Relaxed structures from a DFT study of Zr(NEtMe)4 adsorbed on amorphous Al2O3 with 7.2 OH per nm²

They can include metastable forms and reference structures, such as a clean host or a free molecule. Learned potentials proposed many of the starting structures, and made any amorphous part.

A slab (Al72C12H60N4O122Zr), relaxed in r2SCAN+rVV10 with the first 104 atoms held:
271
Lattice="14.9465 0 0 -0.4733 14.8365 0 0 0 36" pbc="T T F"
H 10.179 3.767 5
H 2.469 11.185 5
H 1.038 0.044 5.199
H 8.275 7.462 5.199
H 3.041 3.541 5.731
H 10.277 10.959 5.731
O 0.355 0.411 5.761
O 10.582 3.503 5.829
O 7.592 7.829 5.761
O 2.872 10.921 5.829
H 12.92 3.476 6.071
H 5.21 10.895 6.071
O 3.419 3.941 6.52
O 10.655 11.36 6.52
H 5.532 0.909 6.611
H 12.769 8.327 6.611
O 12.959 4.206 6.703
H 6.51 6.627 6.696
O 5.249 11.624 6.703
H 13.746 14.045 6.696
O 0.907 3.279 6.923
O 9.609 5.759 6.856
O 8.144 10.697 6.923
O 1.899 13.177 6.856
O 2.869 1.349 7.008
O 5.553 1.782 7.013
O 10.105 8.767 7.008
O 12.79 9.2 7.013
O 9.796 0.95 7.106
Al 0.861 1.464 7.097
Al 9.611 2.621 7.104
O 7.967 3.343 7.13
Al 11.228 4.802 7.081
O 2.086 8.368 7.106
Al 8.097 8.883 7.097
Al 1.901 10.039 7.104
O 0.257 10.761 7.13
Al 3.518 12.22 7.081
O 6.423 5.827 7.281
O 13.659 13.245 7.281
Al 8.091 5.105 7.485
Al 0.382 12.523 7.485
Al 4.02 2.601 7.626
O 11.853 6.381 7.639
Al 11.257 10.019 7.626
O 4.143 13.8 7.639
O 14.057 1.818 7.656
O 6.348 9.236 7.656
Al 2.06 4.405 7.78
Al 10.14 7.227 7.85
Al 9.296 11.824 7.78
Al 2.43 14.646 7.85
Al 14.329 3.701 7.858
Al 6.62 11.12 7.858
O 3.364 5.818 8.201
O 10.601 13.236 8.201
Al 6.812 2.434 8.336
O 10.482 3.667 8.326
Al 14.049 9.853 8.336
O 2.772 11.086 8.326
Al 10.332 0.011 8.432
O 1.192 0.202 8.424
Al 2.622 7.429 8.432
O 8.428 7.62 8.424
O 5.396 3.583 8.509
O 0.506 5.039 8.528
Al 5.085 5.312 8.5
O 12.633 11.001 8.509
O 7.743 12.458 8.528
Al 12.322 12.73 8.5
O 2.82 3.28 8.972
O 10.057 10.698 8.972
Al 12.64 7.015 9.114
Al 4.93 14.433 9.114
O 6.635 0.832 9.174
Al 13.199 1.683 9.16
O 8.344 5.219 9.245
O 13.872 8.251 9.174
Al 5.489 9.102 9.16
O 0.634 12.637 9.245
O 11.574 0.961 9.329
O 3.864 8.38 9.329
O 13.266 3.426 9.36
O 5.556 10.844 9.36
O 3.74 0.205 9.503
O 10.977 7.623 9.503
O 8.234 2.634 9.619
O 0.524 10.053 9.619
Al 7.493 6.851 9.739
O 1.411 7.275 9.674
Al -0.216 14.27 9.739
O 8.648 14.694 9.674
Al 9.451 3.925 9.782
Al 1.741 11.344 9.782
O 5.783 6.028 9.955
O 13.02 13.446 9.955
O 13.334 5.786 10.122
O 5.624 13.205 10.122
Al 0.323 5.853 10.183
Al 7.559 13.271 10.183
O 14.385 0.993 10.252
O 6.675 8.411 10.252
Al 7.978 1.094 10.604
Al 0.268 8.512 10.604
Al 2.659 3.523 10.647
Al 9.888 10.976 10.642
Al 12.51 4.329 10.698
Al 4.806 11.743 10.714
O 3.004 11.918 10.94
O 10.704 4.457 10.957
Al 2.932 0.372 11.087
Al 11.049 0.92 11.085
Al 10.179 7.832 11.086
Al 3.338 8.339 11.074
O 1.117 4.365 11.176
O 8.624 6.924 11.205
O 8.356 11.805 11.198
O 0.896 14.344 11.216
O 3.99 4.326 11.506
O 11.239 11.765 11.492
O 9.547 1.703 11.567
O 2.835 2.06 11.573
O 0.143 6.922 11.621
O 1.845 9.128 11.558
O 4.651 9.455 11.647
O 10.058 9.521 11.574
O 7.388 14.337 11.621
O 6.597 1.675 11.745
O 12.366 2.046 11.671
Al 5.177 5.742 11.684
Al 12.422 13.175 11.689
O 13.889 9.126 11.779
Al 13.957 1.242 11.898
Al 6.236 8.654 11.902
O 3.716 6.914 12.05
O 10.954 14.342 12.07
O 11.39 7.213 12.174
O 3.617 14.514 12.234
O 6.634 4.75 12.311
O 13.901 12.2 12.33
O 12.698 4.521 12.511
O 6.23 7.056 12.528
O 5.034 11.938 12.514
O 13.458 14.489 12.529
Al 7.815 6.267 12.691
Al 0.104 13.706 12.72
Al 5.406 0.746 12.776
Al 6.624 3.086 12.813
Al 10.825 4.835 12.812
Al 12.662 8.228 12.778
Al 13.909 10.543 12.843
Al 3.261 12.434 12.823
Al 0.662 3.877 12.853
Al 7.882 11.297 12.877
O 14.507 2.499 12.982
O 6.779 9.928 12.964
Al 10.911 10.861 13.032
Al 3.669 3.44 13.059
Al 9.469 2.04 13.311
O 9.097 5.138 13.335
Al 0.335 6.914 13.327
Al 1.798 9.528 13.29
Al 7.559 14.283 13.322
Al 4.838 10.276 13.402
O 1.479 12.666 13.381
O 5.043 2.427 13.492
Al 12.553 2.788 13.474
O 10.791 3.153 13.545
O 12.306 9.892 13.5
O 3.096 10.669 13.505
H 8.666 4.228 13.645
H 1.1 11.76 13.688
O 8.057 2.912 13.784
O 2.033 3.165 13.752
O 0.097 5.231 13.797
O 0.391 10.378 13.802
O 9.289 10.567 13.76
O 1.251 0.052 13.945
O 9.493 0.325 13.877
O 3.989 5.09 13.906
Al 3.497 7.001 13.911
O 13.616 7.236 13.924
O 8.572 7.445 13.89
O 1.789 7.789 13.868
O 11.224 12.508 13.903
O 7.349 12.627 13.878
Al 10.733 14.394 13.943
O 5.939 14.697 13.928
Al 13.157 5.452 14.079
O 4.582 8.544 14.132
O 12.319 1.094 14.196
O 11.376 5.75 14.324
O 3.741 13.198 14.486
Al 1.44 1.682 14.581
Al 8.773 9.055 14.563
Al 5.559 12.988 14.601
Al 9.861 6.521 14.846
O 13.105 3.812 14.938
H 4.027 5.052 14.878
H 11.32 12.432 14.867
Al 2.155 13.999 14.868
H 12.825 0.923 15
H 4.954 8.424 15.014
O 5.378 11.084 15.06
O 2.979 0.986 15.243
O 10.26 8.312 15.321
H 6.232 10.603 15.258
H 13.9 3.418 15.358
O 7.531 9.588 15.646
O 3.558 6.688 15.674
H 2.984 10.128 15.736
O 10.779 14.05 15.697
H 5.427 0.986 15.817
O 0.267 2.21 15.758
H 3.621 1.331 15.862
H 10.905 8.643 15.945
H 2.927 7.158 16.219
H 1.359 10.555 16.234
O 9.176 5.887 16.288
H 10.453 14.712 16.306
H 8.224 13.151 16.405
O 1.547 13.42 16.366
H 9.293 4.965 16.511
H 7.312 9.181 16.485
H 7.447 11.589 16.451
N 6.08 13.257 16.477
H 7.553 0.269 16.618
H 0.249 1.772 16.61
C 2.318 10.171 16.6
C 7.365 12.611 16.823
H 1.968 12.651 16.771
C 5.474 0.67 16.858
H 2.143 9.142 16.96
H 4.552 0.156 17.14
C 6.199 14.611 17.055
H 4.382 8.739 17.188
H 5.865 7.833 17.397
H 5.573 1.561 17.483
Zr 4.912 11.529 17.547
N 2.904 10.992 17.649
C 5.202 8.564 17.892
H 7.497 12.61 17.918
N 5.922 9.819 18.102
H 0.131 11.197 18.065
H 6.405 14.499 18.128
H 7.717 8.743 18.429
H 7.83 10.489 18.691
H 0.864 12.656 18.715
H 3.284 13.648 18.678
C 7.174 9.623 18.809
H 4.087 7.018 18.901
C 2.127 10.893 18.889
C 0.765 11.581 18.866
H 1.974 9.824 19.113
C 4.629 7.931 19.154
N 4.958 12.533 19.319
C 3.98 13.588 19.522
H 3.942 8.623 19.644
H 4.457 14.571 19.639
H 2.725 11.296 19.708
H 0.251 11.405 19.813
H 5.416 7.666 19.862
H 7.032 9.459 19.885
H 6.75 11.87 20.162
H 3.369 13.408 20.417
C 5.813 12.333 20.479
H 6.084 13.31 20.907
H 4.964 10.466 21.149
C 5.173 11.459 21.553
H 4.233 11.885 21.909
H 5.837 11.351 22.413

A slab (Al72C12H60N4O122Zr), relaxed in r2SCAN+rVV10 with the first 104 atoms held:
271
Lattice="14.9465 0 0 -0.4733 14.8365 0 0 0 36" pbc="T T F"
H 10.179 3.767 5
H 2.469 11.185 5
H 1.038 0.044 5.199
H 8.275 7.462 5.199
H 3.041 3.541 5.731
H 10.277 10.959 5.731
O 0.355 0.411 5.761
O 10.582 3.503 5.829
O 7.592 7.829 5.761
O 2.872 10.921 5.829
H 12.92 3.476 6.071
H 5.21 10.895 6.071
O 3.419 3.941 6.52
O 10.655 11.36 6.52
H 5.532 0.909 6.611
H 12.769 8.327 6.611
O 12.959 4.206 6.703
H 6.51 6.627 6.696
O 5.249 11.624 6.703
H 13.746 14.045 6.696
O 0.907 3.279 6.923
O 9.609 5.759 6.856
O 8.144 10.697 6.923
O 1.899 13.177 6.856
O 2.869 1.349 7.008
O 5.553 1.782 7.013
O 10.105 8.767 7.008
O 12.79 9.2 7.013
O 9.796 0.95 7.106
Al 0.861 1.464 7.097
Al 9.611 2.621 7.104
O 7.967 3.343 7.13
Al 11.228 4.802 7.081
O 2.086 8.368 7.106
Al 8.097 8.883 7.097
Al 1.901 10.039 7.104
O 0.257 10.761 7.13
Al 3.518 12.22 7.081
O 6.423 5.827 7.281
O 13.659 13.245 7.281
Al 8.091 5.105 7.485
Al 0.382 12.523 7.485
Al 4.02 2.601 7.626
O 11.853 6.381 7.639
Al 11.257 10.019 7.626
O 4.143 13.8 7.639
O 14.057 1.818 7.656
O 6.348 9.236 7.656
Al 2.06 4.405 7.78
Al 10.14 7.227 7.85
Al 9.296 11.824 7.78
Al 2.43 14.646 7.85
Al 14.329 3.701 7.858
Al 6.62 11.12 7.858
O 3.364 5.818 8.201
O 10.601 13.236 8.201
Al 6.812 2.434 8.336
O 10.482 3.667 8.326
Al 14.049 9.853 8.336
O 2.772 11.086 8.326
Al 10.332 0.011 8.432
O 1.192 0.202 8.424
Al 2.622 7.429 8.432
O 8.428 7.62 8.424
O 5.396 3.583 8.509
O 0.506 5.039 8.528
Al 5.085 5.312 8.5
O 12.633 11.001 8.509
O 7.743 12.458 8.528
Al 12.322 12.73 8.5
O 2.82 3.28 8.972
O 10.057 10.698 8.972
Al 12.64 7.015 9.114
Al 4.93 14.433 9.114
O 6.635 0.832 9.174
Al 13.199 1.683 9.16
O 8.344 5.219 9.245
O 13.872 8.251 9.174
Al 5.489 9.102 9.16
O 0.634 12.637 9.245
O 11.574 0.961 9.329
O 3.864 8.38 9.329
O 13.266 3.426 9.36
O 5.556 10.844 9.36
O 3.74 0.205 9.503
O 10.977 7.623 9.503
O 8.234 2.634 9.619
O 0.524 10.053 9.619
Al 7.493 6.851 9.739
O 1.411 7.275 9.674
Al -0.216 14.27 9.739
O 8.648 14.694 9.674
Al 9.451 3.925 9.782
Al 1.741 11.344 9.782
O 5.783 6.028 9.955
O 13.02 13.446 9.955
O 13.334 5.786 10.122
O 5.624 13.205 10.122
Al 0.323 5.853 10.183
Al 7.559 13.271 10.183
O 14.385 0.993 10.252
O 6.675 8.411 10.252
Al 7.978 1.094 10.604
Al 0.268 8.512 10.604
Al 2.666 3.556 10.642
Al 12.509 4.338 10.694
Al 9.865 10.906 10.664
Al 4.812 11.748 10.698
O 10.703 4.447 10.968
O 3.006 11.877 10.958
Al 2.946 0.414 11.087
Al 11.036 0.927 11.062
Al 10.105 7.817 11.06
Al 3.369 8.348 11.094
O 1.12 4.369 11.19
O 8.604 6.825 11.206
O 8.373 11.862 11.178
O 0.911 14.37 11.222
O 9.592 9.412 11.434
O 4.004 4.348 11.506
O 11.24 11.653 11.523
O 9.545 1.723 11.559
O 2.836 2.103 11.578
O 0.146 6.922 11.617
O 1.862 9.124 11.572
O 7.351 14.357 11.603
O 12.361 2.006 11.709
Al 5.191 5.763 11.688
O 4.698 9.452 11.692
O 6.633 1.705 11.777
O 13.901 9.129 11.798
Al 12.396 13.147 11.765
Al 13.971 1.229 11.892
Al 6.32 8.672 11.903
O 10.929 14.343 12.005
O 3.727 6.923 12.074
O 11.349 7.335 12.187
O 3.664 14.605 12.192
O 13.956 12.202 12.281
O 6.631 4.768 12.355
O 12.696 4.502 12.502
O 6.239 7.078 12.537
O 5.018 11.942 12.509
O 13.467 14.496 12.558
Al 7.815 6.272 12.718
Al 0.114 13.714 12.716
Al 5.428 0.782 12.785
Al 6.642 3.109 12.849
Al 10.82 4.79 12.823
Al 12.643 8.281 12.814
Al 13.939 10.561 12.824
Al 7.993 11.267 12.829
Al 3.159 12.289 12.809
Al 0.674 3.843 12.866
O 14.491 2.491 12.98
Al 3.676 3.438 13.044
O 6.852 9.929 12.986
Al 9.468 2.042 13.301
Al 0.325 6.896 13.32
Al 1.798 9.483 13.314
Al 11.074 11.161 13.251
Al 7.573 14.286 13.291
O 9.104 5.146 13.383
O 1.44 12.614 13.366
O 5.058 2.448 13.515
Al 12.563 2.741 13.477
O 12.351 9.965 13.543
Al 4.875 10.199 13.463
O 3.116 10.601 13.543
O 10.8 3.132 13.568
H 8.675 4.24 13.706
H 1.025 11.696 13.68
O 9.485 0.326 13.835
O 8.072 2.917 13.823
O 2.055 3.137 13.772
O 0.094 5.212 13.791
O 0.409 10.381 13.818
O 9.428 10.653 13.756
O 7.378 12.614 13.787
O 11.553 12.733 13.834
O 3.957 5.086 13.924
Al 3.501 6.981 13.934
O 13.608 7.23 13.915
O 8.578 7.475 13.905
O 1.779 7.758 13.885
Al 10.787 14.349 13.868
O 5.93 14.628 13.92
O 1.31 0.037 13.979
Al 13.161 5.434 14.055
Al 5.491 12.837 14.086
O 4.598 8.512 14.2
O 12.267 1.045 14.299
O 11.393 5.729 14.297
O 3.726 13.163 14.346
Al 8.879 9.105 14.526
Al 1.548 1.657 14.644
Al 9.896 6.543 14.813
Al 2.208 13.954 14.844
O 13.121 3.781 14.934
H 3.98 5.034 14.896
O 5.453 11.195 14.949
H 4.785 8.436 15.144
O 10.392 8.318 15.198
O 3.084 0.911 15.297
H 12.318 1.126 15.268
H 13.946 3.411 15.317
H 6.29 10.83 15.304
H 14.174 12.42 15.645
O 3.561 6.703 15.709
H 11.821 12.564 15.709
O 10.29 14.064 15.66
H 9.401 14.435 15.711
O 0.4 2.26 15.799
H 11.021 8.633 15.846
O 7.794 9.696 15.761
H 13.554 14.075 15.775
H 3.776 1.249 15.864
H 2.869 7.082 16.249
O 9.275 5.964 16.311
H 12.812 10.589 16.303
C 13.639 13.118 16.297
O 1.646 13.288 16.334
H 11.208 2.96 16.372
H 7.533 9.064 16.435
H 10.035 1.645 16.544
H 0.212 1.767 16.599
H 9.38 5.046 16.555
H 2.015 12.442 16.586
N 12.295 12.603 16.624
H 10.295 10.742 16.651
H 7.311 13.293 16.807
H 7.786 1.277 17.057
C 10.805 2.214 17.07
C 12.371 11.206 17.099
H 8.669 12.224 17.074
H 14.243 13.251 17.191
H 13.235 2.903 17.482
C 10.999 10.692 17.487
N 11.864 1.337 17.581
C 8.04 12.968 17.565
H 6.612 0.142 17.733
Zr 10.867 14.166 17.745
H 11.049 9.654 17.827
H 10.307 2.76 17.887
H 13.051 11.162 17.949
H 14.454 0.662 18.028
C 7.395 0.858 17.988
N 8.827 14.068 18.091
C 12.888 2.161 18.215
H 10.584 11.271 18.318
H 7.477 12.454 18.358
H 6.93 1.668 18.555
C 8.506 0.21 18.814
C 14.076 1.387 18.757
H -0.061 2.075 19.011
H 12.439 2.748 19.034
H 13.682 12.687 19.132
H 9.171 1.003 19.174
N 11.849 13.596 19.483
H 13.817 0.819 19.648
H 7.585 14.586 19.711
C 13.027 12.918 19.975
H 10.795 0.055 20.175
H 12.188 10.923 20.166
H 13.602 13.606 20.618
C 11.1 14.222 20.564
C 12.746 11.643 20.768
H 13.68 11.175 21.083
H 12.229 0.008 21.193
H 10.585 13.504 21.215
H 12.162 11.852 21.665

A slab (Al72C12H60N4O122Zr), relaxed in r2SCAN+rVV10 with the first 104 atoms held:
271
Lattice="14.9465 0 0 -0.4733 14.8365 0 0 0 36" pbc="T T F"
H 10.179 3.767 5
H 2.469 11.185 5
H 1.038 0.044 5.199
H 8.275 7.462 5.199
H 3.041 3.541 5.731
H 10.277 10.959 5.731
O 0.355 0.411 5.761
O 10.582 3.503 5.829
O 7.592 7.829 5.761
O 2.872 10.921 5.829
H 12.92 3.476 6.071
H 5.21 10.895 6.071
O 3.419 3.941 6.52
O 10.655 11.36 6.52
H 5.532 0.909 6.611
H 12.769 8.327 6.611
O 12.959 4.206 6.703
H 6.51 6.627 6.696
O 5.249 11.624 6.703
H 13.746 14.045 6.696
O 0.907 3.279 6.923
O 9.609 5.759 6.856
O 8.144 10.697 6.923
O 1.899 13.177 6.856
O 2.869 1.349 7.008
O 5.553 1.782 7.013
O 10.105 8.767 7.008
O 12.79 9.2 7.013
O 9.796 0.95 7.106
Al 0.861 1.464 7.097
Al 9.611 2.621 7.104
O 7.967 3.343 7.13
Al 11.228 4.802 7.081
O 2.086 8.368 7.106
Al 8.097 8.883 7.097
Al 1.901 10.039 7.104
O 0.257 10.761 7.13
Al 3.518 12.22 7.081
O 6.423 5.827 7.281
O 13.659 13.245 7.281
Al 8.091 5.105 7.485
Al 0.382 12.523 7.485
Al 4.02 2.601 7.626
O 11.853 6.381 7.639
Al 11.257 10.019 7.626
O 4.143 13.8 7.639
O 14.057 1.818 7.656
O 6.348 9.236 7.656
Al 2.06 4.405 7.78
Al 10.14 7.227 7.85
Al 9.296 11.824 7.78
Al 2.43 14.646 7.85
Al 14.329 3.701 7.858
Al 6.62 11.12 7.858
O 3.364 5.818 8.201
O 10.601 13.236 8.201
Al 6.812 2.434 8.336
O 10.482 3.667 8.326
Al 14.049 9.853 8.336
O 2.772 11.086 8.326
Al 10.332 0.011 8.432
O 1.192 0.202 8.424
Al 2.622 7.429 8.432
O 8.428 7.62 8.424
O 5.396 3.583 8.509
O 0.506 5.039 8.528
Al 5.085 5.312 8.5
O 12.633 11.001 8.509
O 7.743 12.458 8.528
Al 12.322 12.73 8.5
O 2.82 3.28 8.972
O 10.057 10.698 8.972
Al 12.64 7.015 9.114
Al 4.93 14.433 9.114
O 6.635 0.832 9.174
Al 13.199 1.683 9.16
O 8.344 5.219 9.245
O 13.872 8.251 9.174
Al 5.489 9.102 9.16
O 0.634 12.637 9.245
O 11.574 0.961 9.329
O 3.864 8.38 9.329
O 13.266 3.426 9.36
O 5.556 10.844 9.36
O 3.74 0.205 9.503
O 10.977 7.623 9.503
O 8.234 2.634 9.619
O 0.524 10.053 9.619
Al 7.493 6.851 9.739
O 1.411 7.275 9.674
Al -0.216 14.27 9.739
O 8.648 14.694 9.674
Al 9.451 3.925 9.782
Al 1.741 11.344 9.782
O 5.783 6.028 9.955
O 13.02 13.446 9.955
O 13.334 5.786 10.122
O 5.624 13.205 10.122
Al 0.323 5.853 10.183
Al 7.559 13.271 10.183
O 14.385 0.993 10.252
O 6.675 8.411 10.252
Al 7.978 1.094 10.604
Al 0.268 8.512 10.604
Al 2.659 3.531 10.643
Al 9.887 10.978 10.642
Al 12.509 4.326 10.7
Al 4.813 11.738 10.719
O 3.009 11.905 10.945
O 10.703 4.462 10.957
Al 2.937 0.382 11.089
Al 11.05 0.928 11.082
Al 10.18 7.833 11.086
Al 3.334 8.341 11.074
O 1.123 4.37 11.182
O 8.625 6.928 11.207
O 8.354 11.805 11.202
O 0.9 14.352 11.21
O 4 4.326 11.492
O 11.236 11.77 11.492
O 9.548 1.705 11.566
O 2.84 2.072 11.576
O 0.143 6.923 11.621
O 1.843 9.132 11.56
O 4.646 9.462 11.64
O 10.065 9.523 11.571
O 7.388 14.335 11.625
O 12.364 2.062 11.656
Al 5.179 5.741 11.686
Al 12.421 13.178 11.686
O 6.606 1.676 11.752
O 13.889 9.129 11.78
Al 13.952 1.25 11.896
Al 6.228 8.653 11.897
O 3.715 6.915 12.048
O 10.962 14.349 12.065
O 11.39 7.213 12.177
O 3.626 14.531 12.226
O 6.641 4.752 12.312
O 13.895 12.204 12.329
O 12.695 4.536 12.514
O 6.231 7.058 12.532
O 5.032 11.928 12.526
O 13.461 14.495 12.528
Al 7.819 6.274 12.695
Al 0.105 13.714 12.71
Al 5.414 0.745 12.781
Al 6.632 3.088 12.818
Al 10.827 4.851 12.813
Al 12.664 8.229 12.779
Al 13.905 10.547 12.843
Al 3.249 12.394 12.816
Al 0.673 3.872 12.862
Al 7.882 11.291 12.882
O 14.495 2.518 12.968
Al 3.676 3.431 13.04
O 6.771 9.928 12.955
Al 10.909 10.86 13.029
Al 9.476 2.045 13.31
O 9.099 5.147 13.341
Al 0.34 6.912 13.327
Al 1.79 9.525 13.295
O 1.471 12.653 13.343
Al 7.558 14.281 13.327
Al 4.845 10.261 13.417
O 5.049 2.427 13.498
Al 12.559 2.807 13.465
O 10.794 3.163 13.542
O 12.305 9.894 13.5
O 3.102 10.642 13.534
H 8.672 4.236 13.649
H 1.079 11.756 13.675
O 8.065 2.915 13.788
O 2.048 3.157 13.761
O 0.103 5.231 13.8
O 0.389 10.386 13.804
O 9.291 10.561 13.758
O 1.27 0.062 13.934
O 9.502 0.324 13.873
O 4.007 5.082 13.884
Al 3.494 6.992 13.911
O 13.621 7.24 13.923
O 8.571 7.453 13.902
O 1.792 7.792 13.866
O 11.209 12.513 13.903
O 7.34 12.623 13.886
Al 10.748 14.406 13.935
O 5.934 14.686 13.937
Al 13.159 5.46 14.084
O 4.608 8.526 14.135
O 12.331 1.113 14.173
O 11.377 5.762 14.332
O 3.723 13.172 14.449
Al 1.499 1.672 14.608
Al 8.766 9.061 14.59
Al 5.531 12.961 14.577
Al 2.145 13.965 14.821
O 13.111 3.819 14.941
H 4.041 5.035 14.856
Al 9.856 6.523 14.86
H 5.195 8.327 14.874
H 11.326 12.438 14.864
H 12.854 0.924 14.962
O 5.417 11.076 15.076
H 6.308 10.604 15.215
O 3.032 0.937 15.259
H 13.91 3.432 15.354
O 10.241 8.313 15.361
O 7.491 9.628 15.595
H 3.773 1.298 15.744
O 3.511 6.627 15.655
O 10.851 14.092 15.692
O 0.315 2.204 15.768
H 10.867 8.633 16.009
H 3.194 9.947 15.997
H 8.221 11.923 16.026
H 7.659 14.384 15.99
H 2.97 7.159 16.237
O 1.457 13.301 16.246
H 5.656 0.519 16.254
O 9.17 5.864 16.291
H 1.567 10.502 16.342
H 10.558 14.78 16.29
H 9.292 4.939 16.496
H 7.222 9.525 16.526
N 5.86 13.356 16.513
H 0.248 1.733 16.6
H 2.026 12.644 16.67
H 4.643 8.604 16.753
C 2.505 10.182 16.814
C 7.277 13.723 16.78
H 3.946 14.208 16.838
C 8.186 12.521 16.934
C 4.999 14.488 16.905
H 6.119 7.673 16.997
H 9.206 12.849 17.142
H 2.304 9.258 17.378
C 5.417 8.369 17.483
Zr 5.109 11.426 17.529
N 3.049 11.236 17.671
H 7.316 14.325 17.694
H 7.863 11.885 17.766
N 6.067 9.59 17.943
H 5.191 14.8 17.934
H 4.921 7.815 18.288
H 8.062 8.964 18.294
H 1.095 11.443 18.37
H 1.975 13.682 18.6
C 2.115 11.54 18.764
C 7.183 9.327 18.857
H 7.476 10.279 19.307
C 2.267 12.938 19.342
H 6.32 14.13 19.315
N 5.538 12.2 19.381
H 6.801 7.298 19.555
H 2.206 10.784 19.559
H 3.293 13.138 19.649
H 4.486 10.436 19.911
H 8.253 12.683 19.899
C 6.902 8.306 19.957
C 6.184 13.325 20.034
H 1.617 13.049 20.213
C 5.012 11.272 20.381
H 5.993 8.548 20.509
H 7.737 8.295 20.661
C 7.54 13.002 20.66
H 5.513 13.719 20.813
H 5.805 10.838 21
H 4.299 11.779 21.044
H 7.944 13.888 21.153
H 7.465 12.214 21.411
